Relaxed structures: amorphous As31Ge18Te41.8Se9.2

A learned potential made each cell by melting and quenching, and set its density. DFT then relaxed only the atoms.

A cell of the glass (As24Ge14Se7Te33), relaxed in r2SCAN-D3:
78
Lattice="13.579 0 0 0 13.579 0 0 0 13.579" pbc="T T T"
Te 13.109 7.444 0.104
As 5.683 10.02 0.266
Se 12.613 3.848 0.802
As 3.459 6.622 1.019
As 12.95 0.944 1.199
As 10.285 4.038 1.48
Te 7.741 8.934 1.486
Te 4.19 -0.001 1.803
Te 13.494 11.786 1.884
Te 2.354 8.73 1.971
Se 10.03 6.322 2.077
As 6.688 0.817 2.266
As 10.783 0.824 2.434
Se 6.49 4.653 2.367
As 10.846 11.914 2.437
As 4.519 10.14 2.473
Ge 5.084 6.504 2.893
Te 7.861 12.229 3.303
As 6.143 8.63 3.582
Te 0.289 5.957 3.805
Te 11.648 8.914 3.789
Ge 9.483 5.805 4.377
As 7.618 4.147 4.455
Te 12.065 1.053 4.751
As 3.899 5.704 4.894
Te 11.582 11.537 4.949
Te 2.398 0.483 4.959
As 1.708 9.556 5.018
Ge 4.617 12.508 5.224
Te 11.664 4.775 5.398
Te 9.077 8.182 5.409
As 13.459 7.922 5.459
Ge 8.126 13.326 5.721
Se 6.049 0.933 5.98
As 5.954 5 6.139
Te 3.78 8.163 6.071
Ge 10.045 1.21 6.486
Te 6.969 7.183 7.141
Te 0.844 13.429 7.122
Te 9.46 3.603 7.198
Ge 1.528 10.89 7.163
Te 7.837 11.284 7.353
Te 4.11 11.213 7.653
Te 11.483 9.383 7.9
Te 1.839 5.709 8.038
Ge 5.997 0.099 8.729
Te 11.121 0.156 8.67
Te 4.402 2.501 8.75
Ge 10.022 11.389 8.826
Te 0.45 3.448 8.856
Te 0.244 9.919 9.261
Se 7.908 1.461 9.821
Te 8.763 6.541 10.011
As 6.296 5.569 10.282
Ge 2.425 2.709 10.428
Ge 6.314 3.03 10.542
Te 7.586 9.303 10.472
Ge 1.957 6.364 10.594
As 2.248 12.611 10.625
Te 3.679 8.3 10.704
Te 10.67 3.528 11.001
As 9.255 11.079 11.129
Te 4.846 12.404 11.239
As 13.119 6.409 11.322
Se 3.072 4.568 11.8
As 13.081 3.977 11.958
As 1.842 1.012 12.084
Se 1.691 11.1 12.434
Te 11.829 0.199 12.467
Te 11.307 9.426 12.517
As 8.828 6.667 12.697
As 6.463 5.926 12.751
Ge 4.189 0.784 12.861
As 9.072 4.19 12.897
Ge 12.953 11.436 12.944
As 5.841 2.579 12.968
Ge 4.9 7.821 12.995
Te 7.582 0.648 13.336

A cell of the glass (As24Ge14Se7Te32), relaxed in r2SCAN-D3:
77
Lattice="13.5098 0 0 0 13.5098 0 0 0 13.5098" pbc="T T T"
Te 6.295 6.701 0.023
Te 0.565 5.951 0.157
As 4.662 4.294 0.339
Te 11.013 4.079 0.52
Te 1.985 11.337 0.506
Te 11.034 8.154 0.672
As 10.167 11.453 0.663
As 6.344 11.076 1.088
As 8.147 12.842 1.144
Te 2.531 2.601 1.322
As 4.392 12.657 1.389
As 9.793 6.155 1.735
Te 11.678 0.011 2.066
Ge 4.395 5.241 2.637
As 13.392 7.414 2.765
Te 5.667 1.365 2.97
As 3.546 7.514 3.04
Te 8.319 8.663 3.199
Se 6.631 4.927 3.395
Ge 11.473 6.063 3.549
As 6.583 10.589 3.513
As 8.549 12.172 3.533
As 2.616 3.84 3.601
Te 1.279 0.206 3.724
Te 11.508 3.51 3.958
Ge 1.617 6.162 4.003
As 12.46 9.236 4.219
As 7.765 0.825 4.469
Ge 6.936 6.965 4.626
Ge 3.709 0.685 4.65
Te 4.632 7.842 5.389
Te 11.043 7.556 5.643
Te 1.013 10.066 5.685
Te 4.538 12.004 5.824
Te 0.292 0.191 6.294
Se 3.845 2.404 6.286
Se 8.124 5.759 6.348
As 0.573 2.961 6.358
Ge 6.803 13.151 6.423
As 11.842 4.064 6.54
Te 1.306 6.076 6.535
Te 8.8 11.521 6.77
Te 9.959 2.318 7.217
As 3.865 0.814 8.089
As 0.348 9.304 8.086
Se 6.18 8.711 8.176
Ge 7.873 6.992 8.353
Te 6.431 0.963 8.627
Se 12.52 11.293 8.734
Ge 0.825 3.023 8.777
Se 2.498 10.119 8.843
Ge 7.982 10.181 8.821
Te 9.882 8.429 9.158
Ge 10.778 2.668 9.645
Se 12.825 1.399 9.8
Te 3.155 2.612 9.901
Te 7.316 4.945 9.883
As 0.428 5.147 9.927
Te 11.341 5.192 10.045
Te 3.607 6.679 10.412
Ge 2.433 9.044 10.962
Te 7.372 11.54 11.026
As 4.745 11.733 10.963
Ge 12.942 11.22 11.063
As 5.767 8.025 11.325
Te 8.909 1.879 11.393
Te 10.763 12.525 11.822
Te 13.506 8.75 11.853
As 0.897 3.865 12.021
As 8.384 5.83 12.081
Te 1.154 13.064 12.051
As 4.229 9.79 12.481
Te 4.876 0.307 12.614
Ge 2.833 5.25 12.582
Te 8.912 9.352 12.774
Ge 12.24 0.991 13.21
As 8.555 3.619 13.284

A cell of the glass (As24Ge14Se7Te33), relaxed in r2SCAN-D3:
78
Lattice="13.579 0 0 0 13.579 0 0 0 13.579" pbc="T T T"
As 8.994 4.467 0.03
Te 0.778 9.691 0.18
Se 8.638 10.721 0.258
Te 1.332 6.952 0.569
Se 10.791 7.515 0.788
Te 4.747 2.576 1.003
Te 11.67 12.448 1.295
Te 4.568 12.534 1.465
As 7.857 0.365 1.6
As 5.78 10.105 1.585
Te 1.95 3.78 1.822
Te 7.484 7.081 2.005
As 9.209 11.927 2.257
Te 8.697 2.649 2.606
Te 1.561 1.02 2.803
Ge 13.484 10.037 2.829
As 4.006 8.952 2.987
Te 5.053 6.517 3.147
Te 11.07 5.047 3.638
Te 10.738 9.449 3.692
Ge 6.346 3.384 3.777
Te 1.862 11.651 3.833
Te 0.946 7.561 4.043
As 13.348 1.764 4.538
Te 8.187 8.713 4.544
Te 6.045 0.871 4.76
Ge 11.865 7.302 4.782
Se 10.069 13.462 5.009
As 4.428 9.786 5.287
Se 3.233 3.656 5.383
Ge 9.978 4.1 5.822
Ge 12.353 13.419 5.778
Te 7.525 4.873 5.954
Ge 2.217 8.93 5.997
Ge 1.287 2.557 6.334
As 5.843 8.129 6.384
As 12.599 11.008 6.434
As 1.448 11.21 6.415
Ge 4.557 2.003 6.518
Ge 9.836 1.686 6.564
Te 8.494 10.57 6.954
As 4.335 6.381 7.293
Te 11.456 7.515 7.35
Te 0.416 4.764 7.378
Ge 11.431 4.908 7.65
Te 2.621 0.84 7.818
Te 12.035 1.224 7.97
Se 2.376 7.642 7.971
Te 7.983 0.84 8.279
As 6.639 9.425 8.351
Te 6.196 2.854 8.521
Te 12.227 11.037 9.032
As 7.877 7.366 9.064
Te 5.518 6.344 9.632
Te 10.104 4.315 9.801
As 0.788 12.321 9.874
Se 2.166 10.354 10.193
Te 5.833 12.27 10.155
Ge 11.527 2.328 11.033
Se 12.033 7.727 11.008
As 4.831 0.951 11.087
Te 2.248 6.776 11.503
Te 8.148 7.976 11.589
Ge 3.948 11.173 11.612
As 3.329 4.41 11.656
Te 13.155 4.271 11.874
As 7.054 4.201 12.035
Ge 10.233 6.415 12.205
Te 0.126 13.07 12.271
As 6.534 1.877 12.641
As 10.75 11.344 12.679
As 8.645 0.618 12.857
As 1.62 3.002 12.861
Ge 11.832 9.09 12.937
As 3.301 13.214 12.866
Te 4.688 9.076 13.002
As 10.285 2.394 13.221
As 5.048 4.94 13.418

A cell of the glass (As24Ge14Se7Te32), relaxed in r2SCAN-D3:
77
Lattice="13.5098 0 0 0 13.5098 0 0 0 13.5098" pbc="T T T"
Te 12.668 0.398 0.079
As 0.459 3.523 0.345
As 1.335 5.853 0.4
Te 7.946 1.701 0.487
Ge 11.073 5.905 0.688
Te 6.142 7.729 0.71
Te 8.622 11.145 0.983
Te 1.759 11.273 1.237
Ge 8.513 8.593 1.326
Se 4.094 1.847 1.392
As 6.019 3.323 1.351
Te 13.069 6.899 2.018
As 0.876 0.137 2.111
Te 9.158 5.002 2.216
Te 3.127 5.714 2.305
As 6.798 11.968 2.69
As 12.089 10.466 3.049
Te 10.428 0.846 3.273
Te 13.083 3.137 3.358
Te 9.245 7.448 3.578
Se 4.269 9.067 3.625
Ge 2.54 10.701 3.64
Ge 12.582 12.813 3.617
Ge 1.771 4.304 4.082
Ge 8.692 12.551 4.215
As 6.302 10.109 4.304
Te 7.03 2.271 4.42
Se 3.39 12.633 4.688
Se 2.988 2.4 4.81
Te 0.4 9.747 4.838
Te 10.155 10.436 4.894
Te 5.04 5.89 5.524
Ge 11.841 2.138 5.69
Ge 4.986 3.31 5.679
As 6.968 13.463 5.806
Te 0.711 5.64 6.031
Ge 5.166 11.639 6.019
Te 12.985 13.247 6.157
Te 10.32 5.314 6.53
Ge 2.949 6.369 7.106
As 9.446 1.555 7.282
Te 3.078 8.978 7.36
As 8.294 3.804 7.5
As 7.87 7.974 7.749
Te 12.709 8.101 7.904
Te 8.81 11.348 8.014
Te 5.387 2.487 8.126
As 7.593 0.158 8.189
Te 1.968 12.644 8.274
Te 2.7 2.703 8.606
Te 12.882 2.57 8.763
As 6.755 9.935 8.827
Se 6.489 6.457 8.95
As 10.861 5.795 9.06
Ge 10.355 2.164 9.438
Te 2.894 5.326 9.486
As 9.634 7.896 9.552
Ge 0.1 0.248 9.811
As 9.006 4.15 9.863
Ge 2.547 9.301 9.894
As 11.754 12.148 9.876
Se 3.193 11.545 10.301
Te 13.505 8.513 10.45
As 7.811 7.036 10.999
As 7.552 9.508 11.148
Te 10.141 0.259 11.183
Se 4.998 0.674 11.369
As 6.945 2.164 11.569
Te 3.844 7.914 11.669
As 1.677 2.933 11.767
As 1.264 0.504 11.99
Te 12.792 10.987 11.981
Te 11.935 4.302 12.366
As 5.678 4.129 12.467
Ge 3.927 2.426 12.615
As 5.532 9.715 12.587
Te 10.17 7.996 12.907

A cell of the glass (As24Ge14Se7Te32), relaxed in r2SCAN-D3:
77
Lattice="13.5098 0 0 0 13.5098 0 0 0 13.5098" pbc="T T T"
Se 3.228 0.374 0.044
As 11.815 5.062 0.25
Te 5.127 4.366 0.259
As 10.981 1.359 0.355
Te 11.56 7.665 0.893
Te 9.8 3.599 1.142
Te 10.36 10.898 1.239
As 7.991 0.37 1.305
Ge 6.966 11.619 1.653
As 0.156 4.614 1.806
Te 4.152 8.319 1.883
As 8.209 7.777 2.123
As 5.755 1.201 2.216
As 0.39 7.876 2.173
Te 1.542 11.296 2.21
Te 12.271 0.528 2.53
Ge 3.606 4.84 2.488
Se 3.053 2.423 2.855
As 8.531 10.147 2.917
As 5.084 12.481 3.017
Ge 13.004 2.875 3.424
Ge 6.112 7.477 3.367
As 13.129 6.117 3.7
As 13.373 9.851 3.651
Ge 9.731 1.524 3.99
Te 9.364 6.533 4.112
Te 5.684 5.076 4.296
Te 6.722 1.92 4.706
As 1.611 2.945 4.693
As 1.823 5.467 4.671
Te 11.187 3.469 5.158
Se 6.199 9.032 5.22
Te 6.675 12.606 5.184
Se 1.628 9.386 5.266
Te 0.607 13.28 5.742
Ge 8.336 8.108 5.92
Te 10.308 9.804 6.351
Te 9.725 13.448 6.385
Ge 12.202 7.592 6.752
As 1.068 5.654 7.025
Ge 1.273 11.077 6.966
As 8.425 1.951 7.346
Te 10.416 5.713 7.646
Te 12.334 0.544 7.679
As 1.092 3.307 7.796
Te 3.438 6.524 7.78
Te 3.695 11.391 7.915
Te 3.588 2.561 7.96
As 8.365 7.179 8.219
Te 12.902 10.828 8.8
As 9.522 9.286 8.918
Se 7.14 0.859 9.091
As 5.697 8.49 9.178
Te 7.198 10.621 9.161
Te 13.018 8.121 9.305
Ge 4.061 4.628 9.44
As 3.349 9.341 9.558
As 0.22 4.279 9.952
Te 1.632 0.167 10.293
Te 6.472 4.885 10.337
Te 10.185 2.957 10.366
As 12.678 2.128 10.652
Ge 8.738 0.816 10.907
Te 10.269 12.205 10.921
Ge 6.332 7.407 11.341
As 3.833 12.877 11.452
Te 2.359 4.196 11.586
Te 8.954 7.909 11.728
Te 2.409 7.089 11.986
Te 3.375 10.274 12.014
Ge 8.95 10.499 12.543
Se 7.145 1.022 12.664
Ge 0.926 0.236 12.796
Se 6.614 10.764 12.943
As 13.129 2.33 13.077
Ge 4.727 6.872 13.266
Te 0.065 11.363 13.375

A cell of the glass (As24Ge14Se8Te33), relaxed in r2SCAN-D3:
79
Lattice="13.6382 0 0 0 13.6382 0 0 0 13.6382" pbc="T T T"
Te 3.769 0.445 0.282
Te 12.622 13.297 0.459
Te 11.719 8.64 0.671
Te 4.755 10.117 0.793
Te 1.088 3.164 0.991
As 1.966 7.102 1.116
Ge 13.219 6.646 1.343
Ge 10.25 12.585 1.376
Te 9.837 4.822 2.138
Te 9.025 1.109 2.245
As 2.601 4.957 2.222
Ge 4.169 12.27 2.153
Te 5.871 2.911 2.277
Te 12.654 10.214 2.781
As 8.84 9.444 2.95
As 10.953 2.68 3.069
Te 1.918 8.598 3.215
Te 6.53 12.699 3.232
Te 6.348 6.965 3.382
Ge 7.484 4.686 3.476
As 10.355 11.304 3.54
As 2.054 12.458 3.454
As 12.551 5.788 3.633
As 2.644 1.218 3.66
As 0.374 2.155 4.303
As 6.917 10.285 4.321
Te 1.339 5.17 4.533
Te 12.735 13.374 4.611
Te 9.524 7.646 4.764
As 12.193 7.934 4.89
As 3.164 11.153 5.252
Te 10.419 3.115 5.714
Te 4.212 7.585 5.689
As 8.019 4.149 5.894
Ge 3.205 1.406 6.019
As 6.733 2.012 6.013
Se 4.679 3.261 6.284
Te 1.067 10.025 6.42
Te 7.76 11.06 6.711
Te 0.847 2.301 6.973
Te 4.156 12.857 6.982
As 10.357 11.016 7.232
Ge 13.593 13.201 7.189
Te 12.587 7.067 7.438
As 6.13 7.18 7.419
As 2.408 8.068 7.648
Te 10.895 0.052 7.752
Te 6.99 0.791 8.384
Te 9.957 7.351 8.358
Se 4.924 5.625 8.866
Te 10.761 3.316 8.987
As 3.596 9.642 9.132
As 5.956 8.964 9.166
As 8.455 4.339 9.505
Te 9.913 10.843 9.88
As 1.951 13.122 10.014
Te 0.09 11.233 10.244
As 10.208 13.431 10.324
Ge 7.129 2.454 10.394
As 6.033 6.916 10.582
Se 0.479 1.202 10.894
Se 5.641 12.086 10.993
Te 10.229 7.435 11.119
Te 0.417 7.758 11.058
Se 0.795 5.248 11.332
Ge 2.877 8.722 11.311
Te 4.879 3.267 11.496
Ge 12.441 13.191 11.455
Ge 9.362 5.022 11.681
Ge 3.467 12.42 11.897
Se 4.385 7.143 12.261
Se 8.074 1.557 12.488
Te 11.107 3.272 12.703
As 2.543 10.447 13.071
Te 9.083 11.244 13.112
Ge 13.15 4.795 13.317
Se 7.643 5.443 13.34
Ge 6.517 12.405 13.306
Ge 6.635 3.262 13.432
